Relaxed point defects in Ba7Zr8O24 (Pm-3m)

Each is one defect in a periodic cell, named by the atoms that it adds and removes. Nearby atoms may have rearranged, and its site needn't be the most stable one. Unless it was free, the lattice is the bulk crystal's, which may come from another functional.

One O vacancy (Ba14O47Zr16), relaxed in r2SCAN:
77
Lattice="8.3985 8.3985 0 8.3985 0 8.3985 -16.797 -16.797 -16.797" pbc="T T T"
O -10.661 -12.674 -14.698
O -10.661 -14.698 -12.674
O -6.136 -6.299 -12.674
Ba -8.36 -12.572 -12.572
O -10.5 -10.527 -12.6
O -6.302 -10.495 -12.598
Ba -4.199 -8.458 -12.528
O -8.402 -10.578 -10.578
O -6.234 -8.395 -10.585
O -10.5 -12.6 -10.527
O -6.302 -12.598 -10.495
Zr -6.332 -10.462 -10.462
Zr -6.313 -6.319 -10.473
O -4.199 -6.29 -10.474
Zr -2.085 -6.319 -10.473
Ba -4.199 -12.528 -8.458
O -6.234 -10.585 -8.395
Ba -4.199 -8.399 -8.399
O -2.172 -6.211 -8.405
Ba -0.055 -4.13 -8.423
O -2.164 -2.194 -8.398
O -6.136 -12.674 -6.299
Zr -6.313 -10.473 -6.319
O -4.199 -10.474 -6.29
Zr -2.085 -10.473 -6.319
Zr -6.268 -6.32 -6.32
O -4.199 -6.297 -6.297
Zr -2.131 -6.32 -6.32
Zr 1.89 -6.335 -6.335
O -2.11 -4.198 -6.282
O -2.172 -8.405 -6.211
O -0.029 -6.23 -6.23
O 0 -2.207 -6.227
O 2.172 -0.007 -6.211
O -2.11 -6.282 -4.198
Ba -0.039 -4.173 -4.173
O -2.096 -2.096 -4.2
O 2.102 -2.129 -4.202
Ba 4.199 0.003 -4.196
Ba -0.055 -8.423 -4.13
Ba 4.199 -4.139 -4.139
Ba 0.055 -0.024 -4.13
O -2.164 -8.398 -2.194
O 0 -6.227 -2.207
O 0.003 -2.18 -2.18
O 2.164 0 -2.194
O 4.199 2.119 -2.185
O -2.096 -4.2 -2.096
O 2.102 -4.202 -2.129
Zr 2.077 -2.075 -2.075
O 4.199 -2.112 -2.112
Zr 6.321 -2.075 -2.075
Zr 2.092 2.086 -2.066
Zr 6.307 2.086 -2.066
Ba 4.199 -0.061 -0.061
O 2.172 -6.211 -0.007
Ba 4.199 -4.196 0.003
Ba 0.055 -4.13 -0.024
O 2.164 -2.194 0
O 2.367 2.135 0.047
O 6.031 2.135 0.047
O 6.234 6.212 0.004
O 4.199 -2.185 2.119
Zr 2.092 -2.066 2.086
Zr 6.307 -2.066 2.086
O 2.367 0.047 2.135
O 6.031 0.047 2.135
Zr 6.509 2.063 2.063
O 10.508 4.2 2.116
O 8.428 2.169 2.169
O 8.398 6.192 2.172
O 10.508 2.116 4.2
Ba 12.598 4.205 4.205
O 6.234 0.004 6.212
O 8.398 2.172 6.192
O 12.598 6.29 6.29
Zr 14.731 6.335 6.335
